Relaxed structures from a DFT study of interstitial H in amorphous In-Ga-Zn oxide (In:Ga:Zn = 2:1:1)

They can include metastable forms and reference structures, such as a clean host or a free molecule. Learned potentials proposed many of the starting structures, and made any amorphous part.

A periodic cell (Ga18In36O99Zn18), relaxed in r2SCAN:
171
Lattice="12.9428 0 0 0 12.9428 0 0 0 12.9428" pbc="T T T"
O 8.757 11.628 0.017
O 9.181 4.006 0.133
O 7.01 8.894 0.124
O 1.839 2.641 0.213
In 12.395 9.304 0.537
O 2.421 12.501 0.455
O 10.099 0.971 0.629
O 9.994 8.686 0.686
Zn 5.497 10.082 0.697
In 3.608 1.332 0.783
Zn 6.988 7.141 0.827
O 12.226 2.978 0.89
In 1.464 6.307 0.917
Zn 8.503 9.929 0.909
In 4.936 4.902 1.079
O 3.68 9.514 1.235
O 11.235 11.257 1.297
O 6.073 11.761 1.38
Zn 2.598 11.147 1.806
Ga 0.915 2.888 1.923
Ga 8.758 4.564 1.878
Zn 9.394 12.377 1.908
In 7.097 2.052 1.999
O 5.467 6.848 2.028
O 12.4 7.729 1.994
O 10.73 5.225 2.053
O 0.831 10.242 2.116
In 10.822 2.092 2.189
O 6.759 4.192 2.156
O 1.007 4.721 2.242
O 8.293 6.397 2.183
O 5.076 1.708 2.34
In 10.292 7.294 2.271
Ga 12.408 11.516 2.673
O 2.38 2.02 2.758
O 9.004 2.942 2.779
O 3.712 4.707 2.758
O 2.255 7.09 2.797
O 8.409 10.638 2.796
O 7.822 0.313 2.916
In 4.114 8.175 2.973
Ga 6.736 11.62 3.074
O 0.337 0.067 3.207
Zn 12.143 4.733 3.294
O 10.564 0.357 3.423
In 0.823 8.572 3.396
O 5.415 9.814 3.438
O 3.073 12.076 3.437
O 12.419 2.77 3.474
Ga 2.107 5.34 3.638
In 6.531 5.83 3.601
In 4.265 3.008 3.751
Ga 2.029 0.563 3.852
O 11.699 10.462 3.996
O 10.017 7.912 4.264
O 0.314 5.704 4.524
In 9.574 10.123 4.478
In 8.877 0.904 4.664
O 5.116 7.137 4.667
O 2.772 9.108 4.652
O 6.033 12.085 4.744
In 12.155 1.038 4.834
O 5.582 4.367 4.938
Zn 6.168 8.758 4.926
In 4.127 10.949 4.854
O 2.723 4.637 5.216
O 7.947 5.56 5.204
O 7.306 2.205 5.253
O 0.179 8.545 5.326
Zn 5.816 0.931 5.498
O 1.311 1.313 5.458
O 4.11 1.872 5.453
O 7.907 9.2 5.504
O 8.823 11.911 5.637
Zn 8.628 7.336 5.651
Zn 11.317 7.844 5.693
O 10.426 1.766 5.795
Ga 12.475 10.388 5.778
Ga 7.156 3.94 5.873
In 4.395 5.692 6.115
O 12.398 12.25 6.108
Ga 0.361 5.596 6.333
Ga 1.979 8.673 6.345
O 10.793 9.776 6.346
O 5.356 9.916 6.345
O 3.167 12.133 6.302
In 2.476 2.857 6.511
Zn 1.308 12.43 6.584
In 7.157 10.961 6.759
O 11.693 6.431 6.905
O 1.081 10.256 6.914
Zn 10.225 11.537 7.024
O 1.568 6.88 7.065
O 0.856 4.174 7.448
O 5.98 12.908 7.378
O 5.35 6.972 7.493
Ga 10.051 1.719 7.58
O 3.69 4.361 7.636
O 8.84 7.541 7.611
O 6.829 4.353 7.671
Ga 4.086 12.898 7.683
Ga 4.99 8.798 7.816
O 3.181 8.91 7.821
O 2.894 1.398 8.041
O 8.234 1.838 8.022
O 10.415 0.037 8.213
Zn 12.791 7.574 8.239
O 8.747 10.722 8.22
O 10.515 3.321 8.298
In 7.216 6.413 8.325
Zn 2.273 5.446 8.491
Zn 5.157 3.637 8.647
Zn 10.493 6.332 8.627
Ga 9.276 9.019 8.729
Ga 6.885 0.879 8.804
O 6.402 9.335 8.8
O 0.038 1.617 8.854
Zn 8.566 3.604 8.881
O 11.055 8.494 8.915
O 3.872 11.605 8.942
In 2.112 10.339 8.956
In 12.357 3.724 9.174
O 8.922 5.476 9.338
O 0.39 11.494 9.331
O 5.49 1.89 9.402
O 12.331 5.869 9.445
Ga 1.778 1.51 9.496
O 0.878 8.576 9.588
In 11.895 0.05 9.684
Zn 9.091 12.124 9.773
In 12.219 9.853 10.221
O 7.339 12.762 10.231
O 2.43 5.928 10.314
O 6.67 6.774 10.286
O 1.414 3.152 10.392
O 4.7 4.248 10.481
O 10.683 11.213 10.508
O 8.762 8.799 10.569
O 7.781 3.325 10.734
O 2.337 0.403 10.807
O 10.092 0.729 10.805
In 0.552 6.885 10.934
In 6.572 9.021 10.853
In 4.161 12.118 10.906
In 4.735 6.249 11.058
O 2.566 10.699 11.143
O 11.395 3.399 11.168
O 4.552 8.263 11.206
In 8.046 5.357 11.342
In 5.865 2.526 11.429
O 11.777 8.28 11.645
In 2.805 4.068 11.658
O 5.672 10.824 11.703
O 12.71 0.338 11.754
Ga 9.951 8.089 11.805
Ga 1.314 12.106 11.889
In 9.249 2.192 11.95
In 0.083 2.352 11.991
O 4.974 0.626 12.119
O 9.751 6.31 12.085
O 0.028 10.742 12.112
In 3.005 9.033 12.244
O 0.195 5.446 12.44
In 10.822 12.249 12.391
In 6.901 12.49 12.429
O 6.342 5.674 12.6
O 1.299 8.039 12.698
In 11.174 4.825 12.777
O 7.339 1.641 12.875
O 4.451 3.166 12.886
O 3.315 5.765 12.874

A periodic cell (Ga18HIn36O99Zn18, charge +1), relaxed in r2SCAN:
172
Lattice="12.9428 0 0 0 12.9428 0 0 0 12.9428" pbc="T T T"
O 4.48 3.204 0.014
O 8.705 11.639 0.028
O 9.168 4.023 0.121
O 1.821 2.651 0.193
O 6.976 8.984 0.273
O 2.438 12.529 0.434
In 12.38 9.301 0.525
O 10.076 0.982 0.627
O 9.983 8.688 0.699
In 3.626 1.36 0.849
Zn 7.036 7.17 0.843
O 12.229 2.987 0.874
In 1.387 6.349 0.89
Zn 5.467 10.131 0.938
Zn 8.537 9.961 0.98
In 4.994 4.973 1.062
O 3.632 9.525 1.311
O 11.179 11.264 1.296
O 6.047 11.849 1.478
Zn 2.597 11.209 1.809
Ga 0.888 2.904 1.927
Ga 8.758 4.582 1.871
Zn 9.406 12.387 1.926
In 7.093 2.084 2.042
O 10.748 5.212 2.03
O 5.513 6.869 2.035
O 12.455 7.721 1.96
O 0.816 10.319 2.037
In 10.82 2.112 2.17
O 6.77 4.235 2.18
O 8.31 6.411 2.213
In 10.316 7.271 2.228
O 0.979 4.751 2.265
O 5.087 1.725 2.405
Ga 12.377 11.558 2.639
O 2.385 2.042 2.709
O 3.764 4.736 2.731
O 9.011 2.965 2.788
O 2.277 7.087 2.786
O 8.462 10.664 2.845
O 7.844 0.335 2.934
In 4.148 8.173 2.986
O 0.356 0.093 3.134
Ga 6.802 11.632 3.119
Zn 12.121 4.693 3.337
In 0.95 8.67 3.275
O 10.594 0.369 3.4
O 5.481 9.826 3.444
O 3.12 12.117 3.437
O 12.424 2.752 3.46
Ga 2.172 5.333 3.563
In 6.497 5.844 3.668
Ga 2.037 0.581 3.8
In 4.244 3.041 3.784
O 11.698 10.51 3.974
O 10.154 7.816 4.258
In 9.672 10.082 4.504
O 0.091 5.753 4.641
O 2.829 9.214 4.604
In 8.908 0.918 4.654
O 5.068 7.158 4.662
In 12.168 0.982 4.808
In 4.164 10.946 4.84
O 6.087 12.068 4.801
O 5.486 4.41 5.002
Zn 6.198 8.715 4.957
O 2.636 4.439 5.084
O 0.257 8.597 5.147
O 7.289 2.195 5.204
Zn 11.741 7.297 5.182
O 1.314 1.358 5.383
O 4.081 1.781 5.421
O 7.864 5.605 5.362
O 7.965 9.187 5.428
Zn 5.809 0.943 5.522
Zn 8.792 7.378 5.648
O 8.893 11.925 5.624
Ga 12.508 10.352 5.739
O 10.459 1.702 5.807
Ga 7.069 3.9 5.851
In 4.126 5.779 6.144
O 12.638 12.194 6.053
Ga 2.093 8.631 6.279
Ga 0.612 5.685 6.438
O 2.167 6.758 6.449
O 10.855 9.804 6.39
O 5.451 9.883 6.422
O 3.12 11.904 6.385
In 2.484 2.795 6.47
In 7.184 11.061 6.577
Zn 1.404 12.705 6.663
O 12.057 6.706 7.019
O 0.846 9.802 7.143
Zn 10.175 11.407 7.119
O 5.397 6.916 7.385
O 5.931 12.885 7.38
O 0.89 4.18 7.51
Ga 9.997 1.604 7.572
O 3.673 4.207 7.62
O 8.822 7.539 7.604
O 6.843 4.149 7.682
Ga 4.076 12.738 7.707
Ga 5.038 8.712 7.834
O 3.232 8.927 7.814
O 2.682 1.15 7.929
Zn 12.505 8.391 7.902
O 8.194 1.69 8.049
In 7.294 6.188 8.011
O 8.566 10.7 8.233
O 10.426 12.889 8.213
O 10.427 3.221 8.265
Zn 5.164 3.574 8.662
Zn 2.26 4.844 8.833
Zn 10.572 6.47 8.75
Ga 9.044 8.997 8.796
Ga 6.818 0.798 8.853
O 12.919 1.651 8.929
Zn 8.555 3.521 8.88
O 10.859 8.553 9.036
In 2.09 10.279 8.985
O 3.891 11.536 9.042
O 6.379 8.911 9.062
In 12.208 3.7 9.168
O 8.932 5.455 9.286
O 5.417 1.818 9.437
O 0.38 11.495 9.362
Ga 1.739 1.502 9.486
O 12.173 5.728 9.588
O 0.767 8.576 9.563
In 11.862 0.033 9.709
H 6.428 7.495 9.655
Zn 9.033 12.121 9.806
O 6.483 6.521 9.968
O 1.541 3.209 10.3
O 2.448 5.94 10.338
In 12.188 9.88 10.303
O 7.252 12.672 10.286
O 4.644 4.206 10.492
O 10.618 11.2 10.537
O 7.751 3.307 10.717
O 8.607 8.761 10.667
O 2.28 0.428 10.822
O 10.029 0.719 10.787
In 0.505 6.873 10.81
In 4.62 6.238 11.037
In 4.074 12.178 10.986
In 6.527 9.291 11.099
O 11.339 3.333 11.19
O 2.516 10.689 11.185
In 8.054 5.343 11.271
O 4.638 8.249 11.349
In 5.837 2.538 11.447
O 11.738 8.28 11.663
O 12.673 0.356 11.766
In 2.808 4.04 11.779
Ga 9.916 8.102 11.818
O 5.534 10.917 11.888
Ga 1.271 12.116 11.909
In 9.238 2.2 11.957
In 0.079 2.366 11.97
O 9.718 6.32 12.065
O 12.903 10.787 12.143
O 4.939 0.682 12.168
In 3.029 9.043 12.292
O 0.191 5.444 12.391
In 10.774 12.258 12.398
O 6.38 5.78 12.513
In 6.855 12.547 12.521
O 1.289 8.057 12.635
In 11.166 4.836 12.736
O 7.321 1.683 12.906
O 3.307 5.789 12.904

A periodic cell (Ga18HIn36O99Zn18, charge +1), relaxed in HSE06:
172
Lattice="12.9428 0 0 0 12.9428 0 0 0 12.9428" pbc="T T T"
O 8.704 11.655 0.043
O 9.193 4.013 0.116
O 1.826 2.654 0.174
O 6.974 8.988 0.286
O 2.452 12.527 0.43
In 12.393 9.29 0.532
O 10.078 0.993 0.637
O 9.956 8.663 0.715
In 3.638 1.356 0.83
O 12.243 2.975 0.874
In 1.401 6.328 0.874
Zn 7.033 7.17 0.852
Zn 5.468 10.137 0.948
In 5.021 4.954 1.029
Zn 8.54 9.971 0.99
O 3.632 9.523 1.305
O 11.191 11.263 1.285
O 6.065 11.85 1.479
Zn 2.585 11.203 1.81
Ga 0.893 2.905 1.918
Ga 8.774 4.591 1.857
Zn 9.411 12.403 1.939
In 7.109 2.092 2.021
O 10.759 5.223 2.016
O 5.503 6.847 2.03
O 12.449 7.738 1.97
O 0.814 10.295 2.067
In 10.822 2.126 2.168
O 6.778 4.23 2.157
O 8.316 6.402 2.208
In 10.318 7.269 2.245
O 1.003 4.749 2.273
O 5.104 1.724 2.375
Ga 12.378 11.536 2.639
O 2.391 2.033 2.68
O 3.815 4.683 2.699
O 9.017 2.979 2.769
O 2.295 7.069 2.771
O 8.465 10.693 2.856
O 7.844 0.368 2.95
In 4.153 8.167 2.978
O 0.339 0.084 3.124
Ga 6.819 11.672 3.12
Zn 12.127 4.686 3.346
In 0.957 8.634 3.282
O 10.58 0.405 3.407
O 12.428 2.745 3.447
O 5.447 9.812 3.447
O 3.102 12.116 3.439
Ga 2.26 5.305 3.505
In 6.483 5.823 3.65
Ga 2.017 0.582 3.767
In 4.283 3.01 3.772
O 11.659 10.547 3.988
O 10.137 7.835 4.258
In 9.659 10.088 4.515
O 5.063 7.14 4.645
O 2.824 9.2 4.607
In 8.914 0.927 4.67
O 12.927 5.764 4.68
In 12.169 0.981 4.797
In 4.155 10.941 4.822
O 6.077 12.061 4.795
O 5.486 4.405 4.989
Zn 6.168 8.719 4.962
O 2.639 4.468 5.065
O 0.241 8.626 5.136
O 7.304 2.2 5.229
Zn 11.721 7.317 5.206
O 7.858 5.604 5.317
O 1.324 1.379 5.352
O 4.1 1.806 5.424
O 7.947 9.199 5.41
Zn 5.823 0.939 5.539
Zn 8.763 7.384 5.641
O 8.868 11.935 5.634
Ga 12.497 10.37 5.736
O 10.473 1.674 5.826
Ga 7.071 3.916 5.839
O 12.671 12.206 6.028
In 4.115 5.789 6.136
Ga 2.08 8.636 6.282
In 2.492 2.813 6.445
Ga 0.587 5.696 6.438
O 2.149 6.764 6.443
O 10.851 9.828 6.395
O 5.447 9.886 6.434
O 3.144 11.914 6.363
In 7.177 11.047 6.57
Zn 1.434 12.731 6.622
O 12.048 6.73 7.051
O 0.836 9.803 7.146
Zn 10.137 11.413 7.134
O 5.389 6.926 7.367
O 5.928 12.884 7.39
O 0.891 4.184 7.493
Ga 10.01 1.6 7.589
O 3.674 4.214 7.601
O 8.771 7.559 7.599
O 6.853 4.172 7.667
Ga 4.073 12.732 7.702
Ga 5.02 8.715 7.838
O 3.217 8.937 7.819
O 2.677 1.156 7.912
Zn 12.488 8.419 7.915
In 7.276 6.201 8.024
O 8.21 1.69 8.062
O 8.544 10.688 8.238
O 10.438 12.887 8.236
O 10.441 3.217 8.274
Zn 5.167 3.591 8.652
Ga 6.826 0.803 8.85
Zn 2.257 4.828 8.831
Zn 10.591 6.466 8.762
Ga 9.029 8.989 8.81
Zn 8.562 3.53 8.877
O 12.919 1.647 8.976
In 2.07 10.272 8.995
O 3.855 11.552 9.043
O 10.839 8.554 9.054
O 6.328 8.903 9.097
In 12.213 3.69 9.177
O 8.921 5.47 9.279
O 5.44 1.838 9.43
O 0.367 11.473 9.391
Ga 1.751 1.494 9.482
O 12.192 5.71 9.595
O 0.748 8.578 9.585
In 11.872 0.022 9.73
H 6.389 7.493 9.658
Zn 9.048 12.133 9.822
O 6.454 6.521 9.96
O 1.58 3.2 10.286
O 2.451 5.94 10.333
In 12.181 9.876 10.337
O 7.27 12.695 10.288
O 4.651 4.211 10.491
O 10.631 11.211 10.57
O 7.76 3.314 10.728
O 8.592 8.755 10.682
O 2.279 0.41 10.812
O 10.048 0.731 10.812
In 0.515 6.864 10.806
In 4.601 6.234 11.036
In 4.072 12.162 10.986
In 6.512 9.27 11.122
O 11.382 3.335 11.195
O 2.533 10.675 11.186
In 8.051 5.347 11.256
In 5.847 2.526 11.43
O 4.636 8.226 11.403
O 11.724 8.29 11.686
O 12.679 0.341 11.783
In 2.83 4.013 11.764
Ga 9.906 8.094 11.834
O 5.548 10.919 11.877
Ga 1.28 12.106 11.91
In 9.229 2.194 11.969
In 0.084 2.345 11.975
O 9.718 6.306 12.037
O 4.942 0.671 12.147
O 0 10.76 12.16
In 3.022 9.041 12.3
O 0.171 5.473 12.4
In 10.766 12.275 12.415
O 6.394 5.785 12.502
In 6.855 12.541 12.516
O 1.305 8.035 12.64
In 11.168 4.835 12.724
O 7.319 1.673 12.897
O 4.498 3.186 12.932
O 3.308 5.744 12.899

A periodic cell (Ga18HIn36O99Zn18, charge +1), relaxed in r2SCAN:
172
Lattice="12.9428 0 0 0 12.9428 0 0 0 12.9428" pbc="T T T"
O 4.462 3.152 0.004
O 8.729 11.635 0.029
O 1.807 2.652 0.203
O 9.15 4.009 0.156
O 6.932 8.919 0.198
In 12.362 9.301 0.509
O 2.422 12.536 0.462
O 10.063 0.983 0.619
O 9.984 8.709 0.681
In 3.603 1.347 0.864
O 12.21 2.975 0.879
In 1.38 6.313 0.909
Zn 6.998 7.123 0.869
Zn 8.496 9.934 0.908
In 4.939 4.925 1.122
O 3.619 9.476 1.327
Zn 5.557 9.838 1.27
O 11.207 11.28 1.269
O 6.042 11.683 1.405
Zn 2.615 11.176 1.799
Ga 0.872 2.884 1.933
Ga 8.751 4.585 1.911
Zn 9.442 12.354 1.929
In 7.077 2.113 2.039
O 12.409 7.722 1.952
O 0.82 10.305 2.019
O 10.724 5.206 2.062
O 5.474 6.865 2.088
In 10.799 2.101 2.17
O 6.745 4.227 2.228
O 8.294 6.413 2.208
In 10.284 7.278 2.222
O 0.948 4.724 2.274
O 5.074 1.727 2.416
Ga 12.394 11.539 2.632
O 2.369 2.029 2.723
O 8.996 2.951 2.808
O 3.708 4.74 2.788
O 2.197 7.057 2.826
O 8.446 10.643 2.811
O 7.831 0.344 2.885
In 4.053 8.083 3.07
Ga 6.823 11.677 3.079
O 0.347 0.075 3.157
Zn 12.092 4.672 3.348
In 0.878 8.666 3.269
O 10.561 0.36 3.406
O 5.46 9.732 3.369
O 3.12 12.113 3.415
O 12.403 2.732 3.465
Ga 2.072 5.309 3.635
In 6.47 5.828 3.697
Ga 2.033 0.567 3.819
In 4.227 3.044 3.821
O 11.698 10.469 3.946
O 10.134 7.789 4.27
In 9.644 10.058 4.494
In 8.873 0.952 4.645
O 0.133 5.712 4.638
O 2.8 9.215 4.588
O 5.053 7.143 4.738
O 6.049 12.061 4.728
In 12.148 0.971 4.809
In 4.154 10.942 4.812
Zn 6.21 8.705 4.909
O 2.616 4.41 5.13
O 5.468 4.406 5.064
O 7.269 2.237 5.232
O 7.915 5.561 5.249
Zn 11.713 7.274 5.198
O 0.234 8.566 5.156
O 1.29 1.331 5.401
O 4.059 1.742 5.423
O 7.956 9.151 5.447
Zn 5.815 0.936 5.48
O 8.823 11.94 5.591
Zn 8.754 7.312 5.683
Ga 12.472 10.318 5.741
O 10.444 1.721 5.791
Ga 7.082 3.963 5.92
O 12.58 12.17 6.064
In 4.133 5.761 6.208
Ga 2.084 8.63 6.267
O 5.411 9.891 6.32
Ga 0.629 5.662 6.447
O 10.79 9.847 6.355
O 3.086 11.907 6.353
In 2.47 2.772 6.492
O 2.17 6.756 6.452
In 7.18 10.996 6.631
Zn 1.357 12.668 6.672
O 12.073 6.677 7.011
Zn 10.197 11.526 7.025
O 0.825 9.788 7.139
O 5.927 12.894 7.342
O 0.889 4.175 7.539
O 5.326 6.911 7.527
Ga 9.992 1.692 7.561
O 8.865 7.533 7.633
Ga 4.061 12.757 7.649
O 3.668 4.181 7.652
O 6.858 4.33 7.74
Ga 5.035 8.753 7.798
O 3.229 8.964 7.774
O 2.668 1.146 7.935
Zn 12.602 8.314 7.932
O 8.183 1.811 8.001
O 10.429 0.028 8.189
O 10.427 3.308 8.25
O 8.663 10.759 8.2
In 7.214 6.434 8.344
Zn 5.211 3.633 8.675
Ga 9.151 9.056 8.735
Ga 6.826 0.872 8.771
Zn 10.552 6.483 8.755
O 6.469 9.152 8.823
O 12.919 1.671 8.932
Zn 8.542 3.635 8.875
Zn 2.27 4.833 8.861
O 10.95 8.59 8.986
In 2.112 10.284 8.976
O 3.876 11.568 8.998
In 12.209 3.728 9.178
O 0.426 11.519 9.347
O 5.419 1.842 9.426
O 8.931 5.515 9.382
Ga 1.737 1.508 9.493
O 12.172 5.762 9.589
O 0.83 8.579 9.593
In 11.879 0.042 9.688
Zn 9.085 12.158 9.738
O 7.308 12.743 10.182
O 1.536 3.208 10.313
O 6.617 6.706 10.318
In 12.219 9.888 10.282
O 2.445 5.915 10.377
O 4.671 4.221 10.509
O 10.669 11.236 10.507
H 6.435 11.441 10.536
O 8.715 8.794 10.605
O 7.753 3.309 10.73
O 2.3 0.455 10.84
O 10.047 0.736 10.782
In 0.512 6.867 10.835
In 6.563 8.875 10.901
In 4.08 12.199 10.93
In 4.668 6.24 11.082
O 11.329 3.348 11.196
O 2.589 10.718 11.213
O 4.546 8.274 11.295
O 5.932 10.964 11.27
In 5.844 2.52 11.446
In 8.025 5.34 11.362
O 11.751 8.28 11.64
O 12.688 0.356 11.76
In 2.808 4.043 11.779
Ga 9.935 8.086 11.802
In 9.239 2.211 11.945
Ga 1.29 12.128 11.919
In 0.069 2.374 11.972
O 0.02 10.761 12.122
O 4.979 0.588 12.19
O 9.702 6.326 12.159
In 2.984 9.033 12.32
O 0.175 5.428 12.406
In 10.781 12.282 12.379
O 6.327 5.679 12.639
In 6.889 12.531 12.585
O 1.266 8.03 12.667
In 11.151 4.831 12.767
O 7.313 1.672 12.909
O 3.296 5.77 12.938

A periodic cell (Ga18HIn36O99Zn18, charge +1), relaxed in HSE06:
172
Lattice="12.9428 0 0 0 12.9428 0 0 0 12.9428" pbc="T T T"
O 8.715 11.653 0.044
O 1.806 2.66 0.173
O 9.174 4.001 0.15
O 6.922 8.925 0.213
In 12.371 9.293 0.512
O 2.436 12.538 0.452
O 10.058 0.993 0.631
O 9.951 8.686 0.694
In 3.608 1.35 0.849
O 12.216 2.956 0.873
In 1.417 6.286 0.885
Zn 6.987 7.123 0.877
Zn 8.491 9.945 0.916
In 4.948 4.908 1.115
O 3.614 9.473 1.325
Zn 5.549 9.85 1.289
O 11.21 11.282 1.256
O 6.053 11.691 1.418
Zn 2.607 11.177 1.796
Ga 0.873 2.887 1.912
Ga 8.764 4.595 1.895
Zn 9.443 12.369 1.941
In 7.082 2.124 2.033
O 10.733 5.223 2.047
O 12.387 7.76 1.969
O 0.815 10.3 2.037
O 5.465 6.844 2.093
In 10.795 2.116 2.17
O 6.745 4.226 2.216
O 8.299 6.407 2.204
In 10.282 7.281 2.236
O 0.958 4.722 2.26
O 5.077 1.746 2.396
Ga 12.385 11.526 2.628
O 2.363 2.018 2.684
O 8.998 2.97 2.789
O 3.705 4.717 2.768
O 2.208 7.05 2.806
O 8.449 10.67 2.825
O 7.829 0.376 2.905
O 0.326 0.072 3.143
In 4.059 8.07 3.073
Ga 6.84 11.71 3.083
Zn 12.103 4.675 3.337
In 0.898 8.648 3.253
O 10.548 0.395 3.412
O 5.435 9.717 3.374
O 3.1 12.109 3.419
O 12.398 2.735 3.454
Ga 2.077 5.304 3.623
In 6.469 5.814 3.688
Ga 2.011 0.568 3.78
In 4.236 3.043 3.809
O 11.659 10.509 3.956
O 10.137 7.791 4.275
In 9.639 10.062 4.505
O 0.149 5.718 4.626
O 2.814 9.204 4.59
In 8.879 0.957 4.664
O 5.063 7.13 4.727
O 6.04 12.059 4.721
In 12.15 0.974 4.796
In 4.155 10.94 4.796
Zn 6.196 8.712 4.914
O 2.627 4.424 5.121
O 5.472 4.407 5.05
O 0.239 8.607 5.126
O 7.907 5.564 5.234
Zn 11.738 7.294 5.19
O 7.287 2.237 5.257
O 1.302 1.353 5.366
O 4.076 1.775 5.418
O 7.954 9.158 5.433
Zn 5.819 0.938 5.491
O 8.806 11.947 5.603
Zn 8.752 7.316 5.686
Ga 12.47 10.338 5.733
O 10.457 1.688 5.812
Ga 7.082 3.972 5.911
O 12.62 12.182 6.035
In 4.138 5.766 6.199
Ga 2.085 8.639 6.266
O 5.418 9.897 6.331
O 3.113 11.915 6.331
Ga 0.642 5.671 6.438
O 2.179 6.767 6.437
O 10.798 9.864 6.356
In 2.485 2.784 6.473
In 7.18 10.989 6.624
Zn 1.392 12.696 6.624
O 12.097 6.69 6.997
Zn 10.167 11.519 7.045
O 0.819 9.779 7.137
O 5.921 12.895 7.352
O 0.895 4.177 7.522
O 5.329 6.919 7.51
Ga 10.003 1.678 7.58
O 3.674 4.188 7.637
O 8.819 7.542 7.641
Ga 4.06 12.747 7.649
O 6.863 4.334 7.73
Ga 5.026 8.755 7.803
O 3.222 8.978 7.78
O 2.663 1.149 7.915
Zn 12.579 8.327 7.937
O 8.198 1.795 8.026
O 10.442 0.016 8.213
O 8.641 10.745 8.205
O 10.437 3.295 8.257
In 7.197 6.428 8.35
Zn 5.212 3.638 8.671
Ga 6.828 0.866 8.778
Zn 10.548 6.484 8.798
Ga 9.123 9.045 8.755
Zn 8.545 3.629 8.876
Zn 2.272 4.81 8.864
O 6.431 9.15 8.859
O 12.913 1.667 8.979
O 10.924 8.581 9.002
In 2.088 10.274 8.985
O 3.833 11.582 9.003
In 12.211 3.724 9.177
O 5.439 1.853 9.431
O 8.917 5.513 9.377
O 0.404 11.489 9.372
Ga 1.744 1.499 9.483
O 12.186 5.753 9.581
O 0.806 8.576 9.607
In 11.885 0.028 9.71
Zn 9.092 12.163 9.756
O 7.31 12.737 10.184
O 1.581 3.199 10.289
O 6.605 6.697 10.316
In 12.205 9.88 10.309
O 2.444 5.907 10.38
O 4.679 4.226 10.509
O 10.673 11.243 10.54
H 6.436 11.445 10.547
O 8.696 8.784 10.624
O 7.756 3.312 10.748
O 2.288 0.432 10.825
O 10.054 0.747 10.807
In 0.519 6.857 10.831
In 6.547 8.871 10.918
In 4.069 12.188 10.933
In 4.669 6.231 11.093
O 11.375 3.356 11.192
O 2.603 10.702 11.216
In 8.017 5.343 11.35
O 4.549 8.251 11.339
O 5.928 10.971 11.272
In 5.849 2.514 11.439
O 11.735 8.288 11.661
O 12.686 0.34 11.776
In 2.83 4.023 11.758
Ga 9.922 8.079 11.822
Ga 1.292 12.117 11.92
In 9.22 2.203 11.963
In 0.071 2.354 11.968
O 9.703 6.309 12.123
O 0.052 10.733 12.133
O 4.976 0.579 12.175
In 2.982 9.031 12.327
O 0.156 5.461 12.415
In 10.764 12.299 12.394
O 6.332 5.676 12.638
In 6.876 12.529 12.592
O 1.282 8.01 12.673
In 11.154 4.83 12.751
O 7.303 1.664 12.912
O 4.471 3.14 12.929
O 3.308 5.733 12.929
